Relaxed structures: Ca3PtZn8

One point defect at a time was put into Ca3PtZn8: Ca vacancy (20-fold site); Ca vacancy (16-fold site). The perfect cell has 48 atoms. Its lattice was held, and the atoms relaxed.

Ca3PtZn8 (R-3m), relaxed in r2SCAN+SOC:
{"group": "R-3m", "cell": {"a": 5.382, "c": 25.802}, "sites": [["Ca", "3a", 0, 0, 0], ["Ca", "6c", 0, 0, 0.1447], ["Pt", "3b", 0, 0, 0.5], ["Zn", "6c", 0, 0, 0.3324], ["Zn", "18h", 0.0024, 0.5012, 0.0817]]}

A neutral Ca vacancy (20-fold site) in Ca3PtZn8 (R-3m), 48-atom cell, relaxed in r2SCAN:
{"group": "R-3m", "cell": {"a": 10.76, "c": 25.853}, "sites": [["Ca", "6c", 0, 0, 0.1406], ["Ca", "9e", 0, 0.5, 0], ["Ca", "18h", 0.0002, 0.5001, 0.1447], ["Pt", "3b", 0, 0, 0.5], ["Pt", "9d", 0, 0.5, 0.5], ["Zn", "6c", 0, 0, 0.332], ["Zn", "18h", 0.0343, 0.5171, 0.6674], ["Zn", "18h", 0.0828, 0.1656, 0.5865], ["Zn", "18h", 0.0843, 0.1685, 0.7472], ["Zn", "36i", 0.001, 0.2554, 0.9169]]}

A neutral Ca vacancy (20-fold site) in Ca3PtZn8 (R-3m), 48-atom cell, relaxed in PBEsol:
{"group": "R-3m", "cell": {"a": 10.688, "c": 25.669}, "sites": [["Ca", "6c", 0, 0, 0.141], ["Ca", "9e", 0, 0.5, 0], ["Ca", "18h", 0.0004, 0.5002, 0.1447], ["Pt", "3b", 0, 0, 0.5], ["Pt", "9d", 0, 0.5, 0.5], ["Zn", "6c", 0, 0, 0.3321], ["Zn", "18h", 0.0323, 0.5162, 0.6673], ["Zn", "18h", 0.0829, 0.1659, 0.5863], ["Zn", "18h", 0.0842, 0.1684, 0.7473], ["Zn", "36i", 0.0004, 0.2548, 0.9168]]}

A neutral Ca vacancy (20-fold site) in Ca3PtZn8 (R-3m), 48-atom cell, relaxed in r2SCAN+SOC:
{"group": "R-3m", "cell": {"a": 10.763, "c": 25.802}, "sites": [["Ca", "6c", 0, 0, 0.1405], ["Ca", "9e", 0, 0.5, 0], ["Ca", "18h", 0.0003, 0.5001, 0.1448], ["Pt", "3b", 0, 0, 0.5], ["Pt", "9d", 0, 0.5, 0.5], ["Zn", "6c", 0, 0, 0.3319], ["Zn", "18h", 0.0346, 0.5173, 0.6675], ["Zn", "18h", 0.0826, 0.1653, 0.5864], ["Zn", "18h", 0.0843, 0.1686, 0.7473], ["Zn", "36i", 0.0012, 0.2555, 0.9169]]}

A neutral Ca vacancy (16-fold site) in Ca3PtZn8 (R-3m), 48-atom cell, relaxed in r2SCAN:
{"group": "R3m", "cell": {"a": 10.76, "c": 25.853}, "sites": [["Ca", "3a", 0, 0, 0.3561], ["Ca", "3a", 0, 0, 0.5056], ["Ca", "9b", 0.0044, 0.5022, 0.6457], ["Ca", "9b", 0.0338, 0.5169, 0.3514], ["Ca", "9b", 0.167, 0.3341, 0.832], ["Pt", "3a", 0, 0, 0.9996], ["Pt", "9b", 0.0101, 0.505, 0], ["Zn", "3a", 0, 0, 0.1663], ["Zn", "3a", 0, 0, 0.8354], ["Zn", "9b", 0.0038, 0.5019, 0.1687], ["Zn", "9b", 0.0823, 0.1645, 0.083], ["Zn", "9b", 0.0829, 0.1659, 0.2476], ["Zn", "9b", 0.1672, 0.3345, 0.1646], ["Zn", "9b", 0.1678, 0.0839, 0.7549], ["Zn", "9b", 0.1681, 0.0841, 0.9161], ["Zn", "18c", 0.0016, 0.2531, 0.4184], ["Zn", "18c", 0.0862, 0.4142, 0.2484]]}

A neutral Ca vacancy (16-fold site) in Ca3PtZn8 (R-3m), 48-atom cell, relaxed in PBEsol:
{"group": "R3m", "cell": {"a": 10.688, "c": 25.669}, "sites": [["Ca", "3a", 0, 0, 0.3561], ["Ca", "3a", 0, 0, 0.5051], ["Ca", "9b", 0.0038, 0.5019, 0.6455], ["Ca", "9b", 0.0301, 0.5151, 0.3518], ["Ca", "9b", 0.167, 0.334, 0.8321], ["Pt", "3a", 0, 0, 0.9995], ["Pt", "9b", 0.0093, 0.5046, 0.0001], ["Zn", "3a", 0, 0, 0.1664], ["Zn", "3a", 0, 0, 0.8348], ["Zn", "9b", 0.0033, 0.5017, 0.1685], ["Zn", "9b", 0.0825, 0.165, 0.083], ["Zn", "9b", 0.083, 0.1659, 0.2478], ["Zn", "9b", 0.167, 0.334, 0.165], ["Zn", "9b", 0.1677, 0.0838, 0.7539], ["Zn", "9b", 0.1681, 0.0841, 0.916], ["Zn", "18c", 0.001, 0.2524, 0.4183], ["Zn", "18c", 0.0867, 0.4157, 0.2488]]}

A neutral Ca vacancy (16-fold site) in Ca3PtZn8 (R-3m), 48-atom cell, relaxed in r2SCAN+SOC:
{"group": "R3m", "cell": {"a": 10.763, "c": 25.802}, "sites": [["Ca", "3a", 0, 0, 0.356], ["Ca", "3a", 0, 0, 0.5056], ["Ca", "9b", 0.0042, 0.5021, 0.6457], ["Ca", "9b", 0.0329, 0.5165, 0.3514], ["Ca", "9b", 0.167, 0.334, 0.832], ["Pt", "3a", 0, 0, 0.9996], ["Pt", "9b", 0.0099, 0.5049, 0], ["Zn", "3a", 0, 0, 0.1664], ["Zn", "3a", 0, 0, 0.8352], ["Zn", "9b", 0.0033, 0.5016, 0.1688], ["Zn", "9b", 0.0822, 0.1645, 0.083], ["Zn", "9b", 0.083, 0.166, 0.2477], ["Zn", "9b", 0.167, 0.334, 0.1646], ["Zn", "9b", 0.1678, 0.0839, 0.9161], ["Zn", "9b", 0.168, 0.084, 0.7546], ["Zn", "18c", 0.0019, 0.253, 0.4183], ["Zn", "18c", 0.0865, 0.4143, 0.2485]]}
